Relaxed structures: amorphous SiO2/HfO2 with an oxide layer of 75% Po and 25% Sr

Each slab has the added oxide between SiO2 below and HfO2 above. Learned potentials melted, quenched and relaxed it. DFT then relaxed only its middle, for up to 12 steps.

A slab (Hf24O110Po6Si24Sr2), relaxed in r2SCAN:
166
Lattice="10.5 0 0 0 10.5 0 0 0 30" pbc="T T F"
O 0.84 8.941 5.415
O 9.098 7.178 5.658
O 5.346 7.885 5.734
O 3.725 9.862 5.679
O 8.989 4.465 5.92
O 6.382 10.398 5.869
O 1.665 0.791 5.982
O 8.192 1.866 6.075
O 2.261 3.598 6.147
O 4.191 5.452 6.111
O 6.791 5.821 6.135
Si 2.143 9.735 6.12
Si 9.937 8.491 6.194
Si 5.168 9.394 6.302
O 8.937 9.77 6.284
Si 8.383 5.905 6.404
Si 5.375 6.476 6.533
Si 7.77 0.373 6.583
Si 1.586 2.216 6.744
Si 9.028 3.075 6.772
Si 2.922 4.879 6.938
O 0.037 2.566 6.95
O 1.899 6.135 7.177
O 2.336 8.826 7.481
O 10.449 7.977 7.649
O 5.347 9.317 7.931
O 8.534 5.994 8.03
Si 1.474 7.513 7.957
O 2.355 1.893 8.131
O 5.153 6.781 8.13
O 7.542 0.557 8.179
O 8.458 3.424 8.27
O 3.437 4.273 8.369
Si 5.214 8.133 9.045
Si 8.52 4.809 9.14
Si 2.932 2.97 9.184
Si 8.329 0.431 9.541
O 1.404 7.159 9.539
O 9.573 1.449 9.707
O 10.069 4.78 9.671
O 9.068 9.485 9.796
O 3.893 7.898 9.945
O 3.821 2.066 10.234
O 1.87 3.674 10.159
O 7.539 5.043 10.337
O 6.213 8.668 10.28
O 1.555 0.891 10.584
O 7.232 0.571 10.735
Si 0.521 4.199 10.781
Si 0.08 1.359 10.969
Si 1.065 7.083 11.1
Si 3.042 1.063 11.313
O 3.675 10.044 11.313
Si 9.401 9.223 11.368
O 10.183 7.83 11.505
Si 3.653 8.436 11.459
Si 6.677 9.736 11.482
O 10.462 2.878 11.604
O 0.893 5.544 11.665
O 2.212 7.853 11.925
O 10.038 0.129 11.957
O 7.978 8.901 12.075
Sr 7.605 6.37 12.232
O 4.745 7.753 12.475
O 2.819 1.578 12.794
O 5.906 10.236 12.798
O 8.37 4.843 13.916
Po 8.861 2.871 14.139
Po 1.895 4.88 14.114
Si 4.816 7.404 14.112
O 0.346 3.53 14.251
O 5.987 6.243 14.268
Po 1.463 0.543 14.446
Si 6.123 10.105 14.453
O 3.388 6.916 14.608
O 8.63 7.398 14.735
O 7.728 10.067 14.711
O 0.861 6.37 14.821
O 5.428 8.687 14.86
O 0.285 9.375 14.948
O 2.8 9.681 14.91
O 5.541 0.794 15.333
O 9.827 1.473 15.419
Po 7.585 5.974 15.678
Hf 1.799 7.974 15.726
O 7.638 2.921 15.75
O 2.708 4.283 15.779
Po 8.835 9.025 16.191
O 1.672 1.714 16.317
Si 0.076 2.052 16.773
Hf 6.585 1.62 16.886
O 7.361 7.62 16.957
O 0.154 7.779 16.984
O 4.992 2.85 17.083
O 10.115 3.552 17.155
Hf 3.066 3.128 17.319
O 3.058 7.904 17.259
O 7.388 10.49 17.821
O 10.149 0.968 17.866
Po 4.839 7.26 18.068
O 3.667 4.757 18.361
O 1.502 2.852 18.707
O 6.825 2.511 18.751
O 6.329 5.466 18.82
O 1.329 5.776 18.767
O 5.447 9.017 18.873
Hf 10.477 4.298 19.03
Hf 0.303 7.551 19.013
O 1.395 9.252 19.029
O 3.899 1.99 19.221
O 9.287 6.064 19.225
Hf 5.218 3.756 19.254
O 9.26 8.882 19.333
Hf 0.023 0.056 19.529
Hf 7.276 9.529 19.78
O 3.954 7.109 19.884
O 8.987 3.72 20.204
Hf 7.639 5.739 20.323
Sr 3.456 9.563 20.302
O 8.835 0.59 20.447
Hf 2.591 5.746 20.408
Hf 7.728 2.199 20.502
Hf 2.483 2.53 20.484
O 6.977 7.591 20.672
O 6.33 0.519 20.839
O 1.382 0.786 20.847
O 3.811 4.088 20.804
O 6.492 3.992 20.927
O 1.158 4.127 20.86
O 1.244 7.291 20.881
O 7.705 2.313 22.545
O 7.708 5.799 22.545
O 7.702 9.301 22.544
O 2.456 2.302 22.553
O 2.458 5.808 22.552
O 2.454 9.304 22.553
O 5.178 2.306 22.739
O 10.431 2.306 22.739
O 5.181 5.805 22.737
O 10.434 5.807 22.744
O 5.177 9.306 22.74
O 10.428 9.306 22.739
Hf 1.048 0.556 23.035
Hf 6.294 0.556 23.028
Hf 1.05 4.056 23.035
Hf 6.301 4.056 23.03
Hf 1.05 7.557 23.037
Hf 6.297 7.556 23.027
Hf 3.716 2.304 24.135
Hf 8.963 2.305 24.129
Hf 3.718 5.804 24.133
Hf 8.963 5.803 24.131
Hf 3.713 9.304 24.136
Hf 8.961 9.304 24.128
O 2.422 0.554 24.507
O 7.671 0.557 24.493
O 2.427 4.057 24.505
O 7.674 4.057 24.506
O 2.424 7.557 24.509
O 7.672 7.553 24.497
O 4.864 0.555 24.56
O 10.111 0.555 24.557
O 4.869 4.055 24.558
O 10.116 4.053 24.559
O 4.867 7.554 24.556
O 10.113 7.557 24.56

A slab (Hf24O110Po6Si24Sr2), relaxed in r2SCAN:
166
Lattice="10.5 0 0 0 10.5 0 0 0 30" pbc="T T F"
O 9.739 0.756 5.472
O 1.187 9.284 5.602
O 9.006 8.667 5.8
O 8.738 3.546 5.899
O 8.251 6.157 5.884
Si 10.173 9.781 6.059
O 3.973 8.956 6.201
O 6.047 0.08 6.317
O 2.245 6.961 6.259
Si 9.345 2.083 6.383
O 5.645 2.652 6.409
O 3.972 4.904 6.408
O 6.487 8.022 6.47
Si 2.411 8.58 6.474
Si 8.047 7.609 6.597
Si 8.325 4.835 6.821
O 3.032 2.526 6.927
Si 5.438 9.182 6.877
O 0.265 2.458 7.049
Si 4.377 3.445 7.04
Si 6.451 1.424 7.121
O 8.058 1.578 7.243
Si 2.793 5.747 7.187
Si 1.647 2.975 7.681
O 1.712 4.614 7.659
O 6.914 4.845 7.668
O 10.213 9.863 7.679
O 9.506 5.06 7.933
O 2.159 9.079 8.01
O 8.411 7.379 8.206
O 3.34 6.514 8.5
O 5.422 9.258 8.52
O 4.755 3.789 8.601
O 0.404 7.352 8.603
Si 0.667 8.96 8.623
O 5.941 1.275 8.654
Si 9.608 6.411 8.832
Si 6.05 4.673 9.049
O 1.731 2.239 9.111
Si 5.844 10.431 9.549
O 5.641 6.14 9.603
Si 4.064 6.337 9.907
O 7.333 10.197 10.146
O 6.933 3.967 10.196
O 0.419 9.364 10.168
O 9.513 6.032 10.396
Si 1.26 2.472 10.633
O 0.187 3.685 10.576
O 3.615 4.997 10.669
O 3.744 7.612 10.809
O 4.893 0.107 10.871
O 0.651 1.178 11.304
Si 10.37 5.052 11.36
Si 7.805 0.329 11.558
O 7.596 1.949 11.618
O 2.488 2.838 11.597
Si 6.637 3.261 11.619
Si 0.558 10.103 11.649
O 5.035 3.009 11.742
Si 3.674 3.874 11.819
O 1.252 5.769 11.823
O 2.241 9.545 11.818
O 9.226 10.174 11.901
Si 3.222 8.328 12.135
Si 5.125 10.397 12.486
O 9.595 4.746 12.717
O 6.734 10.338 12.721
O 6.872 4.216 12.896
O 4.537 8.928 12.915
O 3.332 4.712 13.192
Si 2.054 5.762 13.231
O 2.759 7.256 13.297
O 0.569 9.918 13.357
O 4.303 0.907 13.472
Hf 8.238 4.916 14.049
Po 9.249 9.427 14.267
O 1.197 5.554 14.547
O 10.343 7.752 14.513
Po 2.736 0.11 14.598
O 9.418 0.998 14.74
O 7.72 6.693 14.669
O 1.831 1.853 14.834
O 8.467 3.53 15.429
Sr 4.231 6.937 15.659
O 6.458 0.719 15.907
Po 10.496 2.151 15.922
Hf 0.795 6.917 16.03
O 2.072 8.507 16.379
O 5.999 8.456 16.436
O 8.907 9.024 16.417
O 3.639 0.239 16.504
Hf 7.636 7.277 16.552
Po 6.974 2.519 16.675
O 6.083 5.743 16.677
O 2.351 5.751 16.786
O 0.568 0.487 16.977
O 9.683 6.202 17.036
O 8.664 1.605 17.359
Hf 5.674 10.155 17.428
Hf 2.257 9.982 17.941
Hf 9.393 10.21 18.156
O 3.964 3.625 18.332
O 5.879 1.504 18.44
O 0.587 3.721 18.419
O 7.779 4.06 18.489
Hf 2.383 4.967 18.532
O 7.613 6.721 18.526
O 0.505 8.99 18.552
O 4.109 9.302 18.587
O 7.474 9.572 18.597
Po 5.933 5.255 18.785
Hf 9.491 5.193 18.948
O 3.768 6.356 19.098
O 2.181 1.171 19.217
O 0.949 6.159 19.327
O 9.88 1.055 19.609
Po 4.136 2.361 19.929
Sr 7.706 2.05 20.047
Hf 0.65 2.475 20.061
Hf 0.443 7.852 20.245
Hf 4.245 7.983 20.193
Hf 7.571 8.02 20.164
O 9.232 6.622 20.347
O 5.949 6.708 20.374
O 2.446 3.642 20.54
O 5.706 3.656 20.572
O 9.582 3.788 20.567
O 2.342 8.709 20.61
O 9.311 9.115 20.614
O 5.871 9.172 20.697
O 0.597 2.591 22.299
O 4.122 2.592 22.301
O 7.61 2.589 22.305
O 0.612 7.842 22.297
O 4.132 7.843 22.294
O 7.622 7.84 22.299
O 0.615 5.117 22.497
O 4.12 5.118 22.498
O 7.616 5.12 22.503
O 0.613 10.369 22.49
O 4.118 10.371 22.488
O 7.616 10.371 22.497
Hf 2.365 4.011 22.782
Hf 5.868 4.005 22.791
Hf 9.362 4.005 22.788
Hf 2.366 9.26 22.774
Hf 5.868 9.256 22.778
Hf 9.364 9.255 22.781
Hf 0.609 1.343 23.882
Hf 4.114 1.341 23.883
Hf 7.612 1.342 23.89
Hf 0.618 6.594 23.883
Hf 4.123 6.596 23.882
Hf 7.62 6.596 23.889
O 2.357 2.641 24.249
O 2.373 7.894 24.246
O 2.363 0.201 24.3
O 5.86 0.196 24.305
O 9.365 0.196 24.308
O 5.862 2.639 24.267
O 9.356 2.639 24.265
O 9.371 5.449 24.312
O 2.369 5.455 24.306
O 5.867 5.451 24.314
O 5.873 7.893 24.258
O 9.369 7.892 24.26

A slab (Hf24O110Po6Si24Sr2), relaxed in r2SCAN:
166
Lattice="10.5 0 0 0 10.5 0 0 0 29" pbc="T T F"
O 8.508 2.124 5.084
O 2.84 7.321 5.134
O 8 7.351 5.095
O 0.157 7.94 5.052
O 0.565 1.267 5.239
O 2.162 9.77 5.249
O 5.884 2.443 5.324
O 5.411 6.386 5.299
O 3.276 1.653 5.455
O 7.429 4.682 5.453
O 9.048 9.944 5.45
Si 1.643 8.293 5.632
Si 9.534 1 5.717
Si 9.2 8.319 5.701
Si 7.337 3.072 5.758
Si 6.974 6.236 5.771
Si 1.981 0.748 5.864
Si 3.934 6.487 5.994
O 3.195 5.057 6.219
Si 4.66 1.943 6.274
O 4.979 0.571 7.089
O 1.437 8.235 7.229
O 9.583 1.3 7.321
O 9.196 7.953 7.304
O 7.467 2.858 7.366
O 4.41 3.12 7.363
O 7.012 6.582 7.372
O 4.149 7.168 7.435
O 1.915 0.639 7.51
Si 3.121 4.091 7.507
O 1.792 3.168 7.639
O 7.395 0.229 7.936
Si 8.22 1.629 8.124
Si 5.835 0.018 8.342
Si 8.152 7.243 8.332
Si 1.863 1.843 8.601
O 5.452 8.986 8.582
Si 4.352 7.862 8.849
Si 1.457 8.332 8.812
O 3.146 4.956 8.851
O 8.862 5.978 9.096
O 1.092 6.844 9.326
O 2.99 8.627 9.321
O 3.19 1.964 9.537
O 7.721 8.231 9.502
O 8.474 1.995 9.633
O 0.425 9.338 9.565
O 0.65 1.768 9.654
O 5.756 0.68 9.88
O 4.719 6.676 9.931
Si 3.717 5.434 10.273
Si 9.015 5.58 10.657
Si 1.126 6.522 10.914
Si 3.427 2.603 11.013
O 4.19 4.044 10.978
O 8.174 4.263 10.975
Si 8.369 2.682 11.071
O 0.055 5.329 11.113
Si 7.794 8.178 11.137
Si 0.069 9.294 11.184
Si 0.644 1.706 11.279
O 2.592 5.994 11.285
Si 5.884 1.053 11.488
O 8.966 9.302 11.479
O 8.489 6.772 11.595
O 0.774 7.907 11.684
O 6.339 8.142 11.722
O 0.741 0.162 11.775
O 7.024 2.168 11.757
O 9.763 2.338 11.839
O 1.966 2.554 11.769
O 4.399 1.656 11.865
O 6.144 0 12.659
Po 4.654 8.862 12.899
O 3.641 7.28 13.825
O 0.377 8.888 14.192
O 3.947 10.183 14.431
O 5.912 8.28 14.462
Po 3.258 1.85 14.681
O 5.203 2.172 15.028
Po 9.489 7.822 15.038
Po 5.079 6.469 15.194
O 2.763 3.816 15.291
Po 6.289 0.317 15.406
O 10.434 5.685 15.48
O 8.401 9.779 15.469
O 7.827 1.804 15.757
Sr 2.253 8.828 15.758
O 10.344 2.916 16.071
Sr 8.308 4.397 16.082
Po 9.567 0.854 16.343
Hf 1.197 4.362 16.35
O 6.838 6.568 16.39
O 2.795 1.069 16.482
O 3.608 6.927 16.469
O 10.463 8.152 16.717
O 5.723 0.511 17.351
O 1.519 5.681 17.971
O 8.564 0.546 18.059
O 1.899 3.164 18.056
O 8.79 5.778 18.126
O 8.259 3.215 18.16
Hf 3.432 1.901 18.322
O 5.159 2.905 18.269
O 5.165 5.674 18.307
O 5.192 8.21 18.262
O 1.859 8.259 18.322
Hf 6.934 6.874 18.51
Hf 10.386 7.06 18.525
O 8.579 8.265 18.496
Hf 6.94 1.795 18.569
Hf 3.496 6.888 18.573
O 3.436 0.166 19.34
O 0.157 0.125 19.488
Hf 1.56 4.262 19.79
Hf 5.166 4.33 19.815
Hf 8.77 4.334 19.773
Hf 5.263 9.438 19.802
Hf 1.727 9.538 19.845
Hf 8.842 9.733 19.762
O 6.909 0.204 19.867
O 3.315 5.422 19.97
O 6.984 5.42 19.965
O 10.467 5.558 19.983
O 3.383 2.866 20.201
O 10.48 8.223 20.246
O 6.846 2.897 20.286
O 10.41 3.05 20.266
O 6.774 8.123 20.281
O 3.523 8.192 20.283
O 1.673 4.092 21.913
O 5.17 4.098 21.91
O 8.671 4.092 21.908
O 1.673 9.34 21.912
O 5.171 9.347 21.908
O 8.668 9.343 21.909
O 1.67 1.563 22.104
O 5.17 1.57 22.102
O 8.671 1.566 22.104
O 1.67 6.813 22.106
O 5.17 6.82 22.109
O 8.671 6.815 22.099
Hf 3.42 2.683 22.393
Hf 6.921 2.684 22.391
Hf 10.422 2.68 22.394
Hf 3.419 7.932 22.396
Hf 6.921 7.934 22.392
Hf 10.421 7.929 22.391
Hf 1.67 0.093 23.496
Hf 5.17 0.097 23.492
Hf 8.669 0.094 23.494
Hf 1.67 5.343 23.497
Hf 5.17 5.347 23.497
Hf 8.67 5.346 23.491
O 3.42 1.243 23.92
O 6.919 1.244 23.917
O 10.42 1.241 23.923
O 10.42 4.05 23.865
O 3.421 4.051 23.868
O 6.921 4.052 23.865
O 3.418 6.492 23.924
O 6.923 6.494 23.919
O 10.418 6.492 23.92
O 3.422 9.301 23.869
O 6.921 9.302 23.867
O 10.419 9.299 23.862

A slab (Hf24O110Po6Si24Sr2), relaxed in r2SCAN:
166
Lattice="10.5 0 0 0 10.5 0 0 0 30" pbc="T T F"
O 2.934 7.616 5.401
O 2.021 5.082 5.554
O 2.283 10.496 5.769
O 10.009 3.853 5.92
O 4.697 5.555 5.959
Si 3.159 6.142 6.085
O 1.854 2.555 6.174
O 7.084 4.106 6.175
Si 2.674 8.983 6.283
Si 1.091 3.98 6.353
O 6.705 0.15 6.533
O 4.266 1.364 6.741
O 9.384 10.019 6.73
Si 2.622 1.268 6.753
Si 8.585 3.684 6.766
Si 6.032 5.204 6.849
O 4.204 9.258 6.86
Si 5.177 0.056 7.14
O 8.49 2.088 7.11
O 6.965 6.523 7.103
O 1.292 8.655 7.114
Si 8.154 0.487 7.261
O 9.471 7.399 7.333
Si 10.236 8.835 7.526
O 2.877 6.383 7.672
O 1.141 4.42 7.919
O 8.774 4.814 7.947
Si 8.352 6.4 7.965
O 2.164 1.002 8.313
O 5.543 4.683 8.323
Si 2.068 5.465 8.735
O 5.476 10.496 8.703
O 8.065 0.122 8.839
O 10.206 9.215 9.106
O 4.03 2.661 9.203
Si 4.602 4.121 9.508
O 8.069 6.744 9.534
Si 2.908 1.558 9.665
O 3.247 4.983 9.727
O 1.042 6.263 9.682
O 6.013 8.354 9.827
Si 9.123 10.089 9.953
Si 4.949 9.669 10.057
O 3.582 8.627 10.265
O 3.746 0.456 10.456
O 1.721 2.176 10.565
O 7.552 2.809 10.582
Si 7.316 7.81 10.551
O 9.689 0.824 10.829
Po 9.292 4.149 10.861
O 8.37 9.017 10.945
O 5.365 4.275 10.952
O 1.312 10.232 11.054
Si 0.992 6.406 11.292
Si 2.463 9.182 11.329
Si 0.675 1.267 11.502
O 5.652 10.13 11.556
Si 6.687 3.609 11.675
O 9.987 6.115 11.764
O 1.613 7.805 11.812
O 6.966 7.024 11.938
O 10.366 2.969 11.983
O 1.828 5.251 12.104
O 7.872 4.6 12.25
Si 4.596 0.045 12.716
O 3.293 9.543 12.72
O 4.028 1.555 12.915
Po 3.605 5.725 12.911
O 0.993 1.109 13.095
O 6.119 2.999 13.068
Si 6.671 7.174 13.527
O 5.056 7.518 13.557
Po 8.07 0.008 13.826
Si 4.707 2.661 13.86
O 3.717 3.961 13.895
Sr 10.131 7.384 13.941
O 8.902 1.971 14.035
O 5.354 10.221 14.138
O 7.687 8.25 14.164
O 9.824 9.712 14.229
O 2.696 6.691 14.439
Po 0.332 2.394 14.579
O 6.823 5.964 14.612
Po 4.04 8.645 15.062
O 5.197 2.304 15.329
Sr 7.389 3.563 15.347
O 8.005 0.205 15.817
O 10.47 5.753 15.865
O 0.66 0.967 15.963
O 0.779 8.359 15.953
O 9.641 3.353 16.247
O 5.681 8.344 16.161
Hf 1.755 6.503 16.445
Hf 10.083 9.833 16.374
Hf 7.208 7.032 16.498
Po 5.906 0.694 16.826
O 2.827 4.891 16.843
O 3.24 7.901 16.862
O 8.592 8.296 16.939
Si 9.693 4.787 16.98
O 8.132 5.306 16.959
O 3.98 0.532 17.546
O 6.644 2.41 17.587
O 10.391 4.937 18.44
O 1.511 6.786 18.426
O 9.689 10.103 18.393
O 6.819 7.209 18.51
O 1.808 2.878 18.565
O 6.899 0.045 18.662
Hf 3.113 4.58 18.747
Hf 2.963 8.235 18.827
O 9.268 2.621 18.882
Hf 8.047 8.849 18.931
Hf 2.833 1.222 18.991
O 4.157 6.318 19.007
O 1.819 9.896 18.963
Hf 7.545 2.064 19.404
O 4.326 3.124 19.444
O 4.665 8.828 19.719
Hf 0.271 3.222 19.974
O 9.746 8.058 19.95
Hf 0.344 6.331 20.156
Hf 5.602 7.003 20.201
Hf 0.02 10.062 20.278
O 1.835 4.739 20.36
O 1.177 1.279 20.509
O 8.824 0.814 20.577
O 7.034 3.701 20.571
O 2.16 7.687 20.613
O 3.837 0.815 20.66
O 7.012 8.601 20.698
O 9.674 4.723 20.848
O 6.29 1.359 21.345
Hf 5.184 3.265 21.316
O 4.394 5.144 21.437
Hf 5.265 9.924 21.385
O 6.785 6.294 21.767
O 4.755 7.84 22.04
O 1.228 9.648 22.039
O 0.863 3.004 22.164
O 1.082 6.264 22.179
O 9.239 9.623 22.162
Hf 2.44 1.012 22.301
Hf 8.079 4.692 22.418
O 9.125 6.482 22.416
Hf 8.045 0.869 22.453
O 3.488 2.83 22.453
Hf 2.382 4.625 22.478
Hf 2.671 8.048 22.487
O 8.734 2.788 22.658
O 3.666 9.972 22.725
Hf 7.741 7.991 22.824
O 6.738 9.785 22.822
O 6.169 4.204 23.198
Hf 5.296 6.068 23.277
O 3.301 6.215 23.539
Hf 0.047 9.721 23.752
Hf 10.371 2.836 23.858
Hf 10.485 6.374 23.877
O 1.259 1.053 23.964
O 9.255 0.871 24.145
O 1.34 8.1 24.117
O 1.251 4.479 24.187
O 9.275 4.662 24.198
O 6.571 7.195 24.229
O 9.313 8.132 24.302

A slab (Hf24O110Po6Si24Sr2), relaxed in r2SCAN:
166
Lattice="10.5 0 0 0 10.5 0 0 0 30" pbc="T T F"
O 0.076 7.246 5.36
O 2.615 6.814 5.536
O 3.907 4.44 5.941
O 7.717 6.801 5.89
O 5.443 2.107 6.027
O 1.752 9.341 6.002
O 6.523 4.466 6.078
Si 1.427 7.761 6.112
O 3.986 0.092 6.187
O 5.176 6.732 6.179
Si 9.23 7.217 6.29
Si 3.738 6.014 6.369
O 6.92 10.473 6.373
Si 5.208 3.607 6.504
O 9.103 8.836 6.475
Si 6.545 5.991 6.646
Si 5.449 0.635 6.706
Si 2.524 10.424 6.934
Si 8.323 10.082 7.143
O 1.488 1.186 7.16
O 9.348 0.839 7.345
O 9.539 5.99 7.334
O 10.342 3.313 7.374
O 1.266 7.563 7.729
Si 0.108 1.765 7.854
O 3.376 6.123 7.954
O 5.057 3.62 8.12
Si 10.142 4.735 8.154
O 5.37 0.556 8.326
O 6.45 5.825 8.296
O 2.964 9.984 8.453
O 7.96 9.428 8.57
Si 2.001 6.512 8.725
O 1.083 5.178 8.765
Si 5.653 4.68 9.184
Si 4.172 0.146 9.332
O 9.161 4.318 9.324
O 0.013 1.565 9.47
O 2.295 7.32 10.065
Si 8.055 9.29 10.15
O 6.84 4.339 10.291
O 4.473 5.034 10.272
O 3.441 1.057 10.449
O 9.629 9.546 10.354
O 4.967 9.667 10.391
Si 10.323 0.454 10.663
Si 8.403 4.536 10.696
O 7.441 7.952 10.749
O 7.331 0.052 10.911
O 1.26 10.428 11.014
O 9.067 5.861 11.4
Si 2.673 0.178 11.641
Si 5.918 10.218 11.608
Si 2.373 7.61 11.651
O 8.655 3.374 11.773
Si 4.181 5.085 11.889
O 9.645 1.059 12
O 2.979 9.095 12.072
O 3.374 6.473 12.222
O 0.868 7.356 12.211
O 3.233 3.817 12.321
O 5.422 1.075 12.373
O 0.768 3.021 12.355
Si 9.747 2.54 12.638
Si 9.998 6.547 12.601
Po 7.007 7.321 12.804
O 5.991 9.124 12.815
O 2.667 1.202 12.882
O 5.448 5.101 12.885
Si 2.225 2.767 13.018
O 8.997 7.695 13.189
Po 6.55 2.339 13.577
O 10.409 5.421 13.659
O 9.192 2.592 14.151
O 2.085 2.981 14.619
O 5.055 3.067 14.717
O 6.802 7.706 14.822
O 6.78 0.988 14.983
O 3.381 7.504 15.125
Po 4.35 5.034 15.251
Sr 5.04 9.413 15.345
O 0.899 0.658 15.464
Po 10.245 4.447 15.593
Po 1.488 7.608 15.618
Si 1.941 1.792 15.826
Sr 9.1 0.872 16.095
O 3.454 1.206 16.107
O 6.078 5.372 16.099
O 9.057 5.95 16.05
O 1.448 5.671 16.171
Hf 7.381 6.981 16.621
O 3.726 3.878 16.822
O 8.963 3.274 17.05
Po 5.071 2.133 17.067
O 1.364 2.714 17.063
O 8.653 8.612 17.119
O 5.354 0.152 17.435
O 5.882 8.086 17.399
O 1.921 8.36 17.388
Hf 2.249 3.799 18.529
O 7.565 5.799 18.529
O 3.225 5.497 18.67
O 7.539 0.199 18.753
O 3.98 2.347 18.841
Hf 8.64 4.036 18.816
O 0.214 10.47 18.821
O 0.288 4.702 18.868
Hf 8.999 9.221 18.937
Hf 5.721 9.319 18.908
O 6.955 2.962 19.248
Hf 1.735 9.017 19.219
O 3.626 9.858 19.208
O 10.381 7.847 19.468
O 7.485 8.346 19.891
O 5.163 7.614 20.037
O 1.874 2.354 20.052
O 9.259 2.533 20.151
Hf 3.581 1.024 20.32
Hf 7.431 1.39 20.332
Hf 0.394 6.107 20.345
Hf 6.984 6.468 20.348
Hf 0.238 1.248 20.431
Hf 3.746 6.24 20.366
O 2.134 7.513 20.416
O 5.555 0.377 20.694
O 8.927 5.407 20.775
O 9.037 0.005 20.895
O 2.019 5.006 20.932
O 5.482 5.183 20.894
O 1.876 10.412 20.905
O 0.238 1.149 22.524
O 3.728 1.148 22.524
O 7.234 1.144 22.522
O 0.241 6.396 22.505
O 3.724 6.396 22.506
O 7.234 6.39 22.503
O 0.236 3.866 22.717
O 3.736 3.867 22.717
O 7.236 3.861 22.708
O 0.239 9.12 22.707
O 3.734 9.121 22.707
O 7.236 9.116 22.7
Hf 1.986 4.984 22.995
Hf 5.486 4.978 22.991
Hf 8.986 4.977 22.991
Hf 1.986 10.239 23.004
Hf 5.486 10.234 22.999
Hf 8.987 10.233 23
Hf 0.236 2.397 24.111
Hf 3.736 2.397 24.11
Hf 7.236 2.395 24.107
Hf 0.238 7.644 24.091
Hf 3.734 7.645 24.092
Hf 7.236 7.642 24.087
O 1.985 1.101 24.487
O 5.486 1.099 24.477
O 8.986 1.097 24.479
O 1.986 3.546 24.53
O 5.489 3.543 24.529
O 8.982 3.542 24.529
O 5.484 6.349 24.457
O 8.987 6.346 24.459
O 1.984 6.351 24.47
O 1.986 8.794 24.523
O 5.488 8.79 24.518
O 8.985 8.787 24.517
